Relaxed structures from a DFT study of interstitial H in amorphous In-Zn oxide (In:Zn = 5:1)

They can include metastable forms and reference structures, such as a clean host or a free molecule. Learned potentials proposed many of the starting structures, and made any amorphous part.

A periodic cell (HIn60O102Zn12, charge -1), relaxed in r2SCAN:
175
Lattice="13.2354 0 0 0 13.2354 0 0 0 13.2354" pbc="T T T"
O 10.915 2.991 0.148
O 3.4 4.299 0.16
In 6.766 6.208 0.379
Zn 13.168 6.348 0.36
O 0.684 11.69 0.457
In 7.566 13.134 0.593
O 8.321 1.86 0.659
O 8.89 8.453 0.659
In 12.879 3.051 0.802
O 4.815 6.918 0.84
O 11.169 10.441 0.937
O 6.65 4.149 1.125
O 11.193 6.205 1.148
In 4.02 8.915 1.096
O 5.559 12.845 1.08
O 0.145 1.023 1.282
O 1.568 6.339 1.281
Zn 4.851 3.527 1.442
In 11.02 8.407 1.424
O 3.475 2.058 1.531
In 12.063 12.338 1.474
O 1.688 9.407 1.697
O 6.27 9.386 1.742
O 3.916 10.942 1.657
Zn 2.4 4.719 1.847
In 1.901 11.438 2.181
O 10.551 0.1 2.445
In 7.847 2.975 2.435
O 0.952 3.603 2.387
O 7.808 12.139 2.442
O 6.968 6.628 2.604
In 8.031 8.432 2.55
In 4.501 0.703 2.769
In 1.669 1.66 2.829
O 11.504 3.626 2.825
In 1.367 7.637 2.84
In 5.928 11.179 2.832
O 4.062 4.702 2.859
In 10.512 5.593 3.013
O 12.507 8.136 3.04
In 4.919 6.526 3.074
O 3.508 8.02 3.148
O 2.607 13.066 3.124
O 6.023 2.122 3.22
O 9.862 7.671 3.297
O 0.017 11.806 3.256
O 8.778 4.603 3.398
In 10.848 1.795 3.609
In 9.404 12.205 3.834
O 8.762 1.802 3.928
O 13.085 1.704 4.061
O 10.624 10.553 4.057
O 7.901 9.729 4.168
In 12.656 9.992 4.163
In 13.038 3.906 4.308
O 0.99 5.839 4.335
O 5.441 12.75 4.312
O 3.234 2.154 4.359
Zn 4.538 3.583 4.447
H 6.134 4.33 4.456
In 7.469 5.634 4.631
O 5.066 10.044 4.551
O 1.201 8.797 4.679
In 7.008 0.97 4.777
O 11.438 5.475 4.908
In 3.227 9.096 5.009
O 5.74 6.896 5.088
In 12.923 13.108 5.069
O 10.857 0.256 5.186
In 12.744 7.104 5.19
In 9.711 9.023 5.153
In 6.559 8.783 5.474
O 8.129 12.591 5.484
O 3.797 4.812 5.776
O 11.689 8.717 5.844
O 8.361 7.549 5.863
O 13.109 11.156 5.938
Zn 5.044 11.517 5.934
Zn 2.351 1.993 6.035
O 11.238 3.004 6.199
O 0.896 3.498 6.178
O 1.298 0.394 6.309
Zn 10.187 4.616 6.273
In 1.876 5.393 6.256
O 6.444 2.252 6.366
O 8.173 4.886 6.468
O 3.217 10.682 6.525
O 3.563 7.889 6.665
In 10.223 1.26 6.931
In 4.754 6.174 6.996
O 6.639 10.081 7.017
O 0.247 6.495 7.068
In 1.589 11.802 7.139
O 9.818 10.306 7.248
In 11.959 10.095 7.426
In 8.008 11.668 7.363
O 5.601 12.493 7.566
In 5.268 1.259 7.711
O 3.35 1.979 7.777
In 12.814 2.868 7.756
In 8.357 6.687 7.794
O 12.08 0.91 7.925
In 7.205 3.612 7.899
O 10.298 5.771 7.903
Zn 3.558 9.281 7.985
O 9.044 0.064 8.146
O 2.799 5.625 8.148
O 6.201 7.201 8.162
O 9.197 2.847 8.252
O 5.303 4.537 8.512
In 12.11 6.428 8.609
O 0.013 11.324 8.556
Zn 6.666 9.182 8.809
O 11.554 8.571 8.91
O 2.76 12.269 8.968
In 3.333 3.807 9.112
O 1.209 2.827 9.188
Zn 4.748 11.783 9.22
O 6.572 1.879 9.272
O 12.117 4.226 9.308
O 7.902 5.208 9.348
O 4.887 9.846 9.321
O 8.405 8.098 9.374
In 9.672 9.789 9.382
O 7.777 10.854 9.418
O 2.248 9.021 9.458
In 2.18 0.98 9.565
In 9.912 4.349 9.64
In 2.132 6.897 9.648
In 11.859 13.024 9.689
In 8.675 1.368 9.756
In 6.015 6.039 10.009
O 0.14 6.763 10.247
In 1.351 11 10.167
O 10.641 11.446 10.251
O 3.687 2.159 10.444
O 10.711 1.341 10.453
O 4.176 7.058 10.51
O 0.585 13.142 10.575
O 2.366 5.015 10.782
Zn 5.54 1.252 10.867
In 0.475 4.028 10.874
O 10.556 6.049 10.906
Zn 7.386 11.977 10.91
O 5.429 12.522 10.916
In 12.127 8.312 11.013
In 3.911 9.136 11.062
O 8.894 3.148 11.185
O 13.127 10.096 11.318
In 8.891 7.264 11.392
O 10.138 9.009 11.421
O 8.087 0.446 11.595
O 2.67 10.761 11.792
O 5.82 5.126 11.86
O 6.938 7.718 11.936
O 1.044 2.467 12.295
In 10.396 11.026 12.319
O 2.928 0.284 12.448
In 10.001 1.413 12.443
In 7.193 3.446 12.387
In 3.647 6.07 12.403
O 5.547 2.178 12.524
O 5.167 9.985 12.542
In 0.845 0.298 12.637
In 3.33 2.351 12.598
O 12.767 4.751 12.608
O 2.785 8.132 12.62
O 8.19 11.28 12.653
In 10.569 4.938 12.775
O 8.562 5.524 12.767
In 4.272 11.96 12.798
O 11.227 12.941 12.804
In 7.164 9.51 13.034
In 1.044 9.592 12.971
O 12.632 8.116 13.085

A periodic cell (HIn60O102Zn12, charge -1), relaxed in HSE06:
175
Lattice="13.2354 0 0 0 13.2354 0 0 0 13.2354" pbc="T T T"
O 10.919 3.001 0.136
O 3.401 4.322 0.135
In 6.781 6.212 0.378
Zn 13.162 6.346 0.366
O 0.689 11.694 0.447
In 7.578 13.107 0.602
O 8.327 1.817 0.671
O 8.925 8.52 0.715
In 12.885 3.03 0.766
O 4.833 6.928 0.832
O 11.2 10.432 0.927
O 6.667 4.141 1.096
In 4.034 8.92 1.088
O 5.572 12.837 1.056
O 11.191 6.196 1.17
O 0.149 1.019 1.253
O 1.541 6.355 1.32
Zn 4.856 3.562 1.433
In 11.031 8.406 1.434
O 3.49 2.093 1.525
In 12.068 12.332 1.458
O 1.697 9.418 1.684
O 3.925 10.935 1.655
Zn 2.389 4.727 1.822
O 6.275 9.384 1.762
In 1.909 11.442 2.16
In 7.845 2.953 2.415
O 0.936 3.595 2.353
O 7.813 12.106 2.439
O 10.598 0.058 2.512
O 6.965 6.625 2.593
In 8.037 8.412 2.565
In 4.522 0.703 2.708
In 1.676 1.67 2.816
O 4.062 4.741 2.835
In 1.37 7.668 2.847
In 5.927 11.171 2.837
O 11.481 3.604 2.866
In 10.492 5.566 3.018
O 2.627 13.089 3.044
In 4.927 6.554 3.065
O 3.518 8.035 3.144
O 12.511 8.158 3.051
O 6.044 2.089 3.187
O 0.036 11.79 3.247
O 9.867 7.642 3.309
O 8.744 4.6 3.368
In 10.841 1.776 3.631
In 9.401 12.175 3.837
O 8.759 1.793 3.906
O 13.099 1.7 4.05
O 10.625 10.54 4.083
O 7.92 9.692 4.177
In 12.661 9.995 4.174
In 13.042 3.899 4.29
O 5.439 12.756 4.274
O 3.182 2.172 4.356
Zn 4.436 3.628 4.434
O 0.96 5.828 4.352
H 6.102 4.311 4.465
In 7.439 5.588 4.626
O 5.082 10.044 4.57
O 1.223 8.812 4.666
In 7.013 0.964 4.76
O 11.421 5.465 4.903
In 3.242 9.101 5.01
In 12.922 13.096 5.034
O 5.766 6.904 5.076
In 9.731 8.979 5.133
O 10.876 0.277 5.224
In 12.719 7.088 5.18
In 6.58 8.786 5.493
O 8.123 12.575 5.465
O 3.753 4.878 5.759
O 11.698 8.708 5.848
O 8.375 7.567 5.903
O 13.087 11.159 5.934
Zn 5.03 11.54 5.918
Zn 2.309 1.981 6.037
O 0.865 3.501 6.186
O 1.283 0.364 6.282
O 11.229 3.002 6.266
Zn 10.193 4.624 6.294
In 1.833 5.388 6.275
O 6.469 2.227 6.365
O 8.169 4.89 6.461
O 3.198 10.685 6.519
O 3.597 7.915 6.659
In 10.259 1.251 6.978
In 4.741 6.19 6.979
O 6.676 10.09 7.022
O 0.209 6.488 7.062
In 1.572 11.792 7.129
O 9.851 10.323 7.288
In 8.06 11.655 7.349
In 11.965 10.085 7.429
O 5.547 12.512 7.549
In 5.261 1.273 7.693
O 3.349 1.992 7.764
In 12.8 2.882 7.782
In 8.352 6.685 7.801
In 7.21 3.604 7.883
O 10.291 5.771 7.93
O 12.088 0.922 8.004
Zn 3.562 9.293 7.987
O 9.023 0.084 8.138
O 2.782 5.631 8.148
O 6.194 7.184 8.155
O 9.185 2.851 8.283
O 5.283 4.525 8.483
O 0.052 11.271 8.546
In 12.102 6.432 8.622
Zn 6.68 9.201 8.809
O 11.551 8.57 8.919
O 2.735 12.287 8.962
In 3.315 3.803 9.099
O 1.203 2.826 9.186
Zn 4.731 11.788 9.205
O 6.554 1.883 9.254
O 12.12 4.231 9.329
O 7.881 5.198 9.328
O 4.895 9.85 9.328
O 8.405 8.096 9.38
In 9.683 9.789 9.398
O 7.808 10.864 9.413
O 2.276 9.003 9.47
In 2.161 0.985 9.552
In 9.896 4.349 9.649
In 2.134 6.894 9.66
In 8.653 1.371 9.761
In 11.848 13.036 9.753
In 5.99 6.002 9.963
O 0.138 6.79 10.234
In 1.37 10.994 10.161
O 10.683 11.423 10.286
O 3.657 2.156 10.434
O 10.675 1.331 10.48
O 4.185 7.053 10.515
O 0.586 13.14 10.595
O 2.361 5.016 10.766
Zn 5.529 1.246 10.854
In 0.483 4.028 10.877
O 10.532 6.018 10.911
Zn 7.37 11.975 10.904
O 5.415 12.518 10.906
In 12.138 8.335 11.012
In 3.925 9.137 11.062
O 8.867 3.156 11.194
O 13.183 10.071 11.312
In 8.893 7.262 11.381
O 10.144 8.997 11.425
O 8.06 0.449 11.579
O 5.845 5.155 11.839
O 2.689 10.764 11.78
O 6.984 7.742 12
O 1.058 2.465 12.284
In 10.363 11.016 12.347
In 7.173 3.465 12.361
In 3.686 6.084 12.395
O 2.966 0.293 12.491
In 9.97 1.427 12.454
O 5.535 2.215 12.484
O 5.178 9.979 12.546
In 0.905 0.293 12.646
In 3.342 2.366 12.59
O 12.774 4.745 12.606
O 2.809 8.135 12.623
O 8.176 11.279 12.654
In 10.574 4.948 12.787
O 8.583 5.556 12.783
In 4.289 11.947 12.787
O 11.125 12.934 12.853
In 1.057 9.582 12.971
O 12.632 8.113 13.08
In 7.174 9.517 13.075
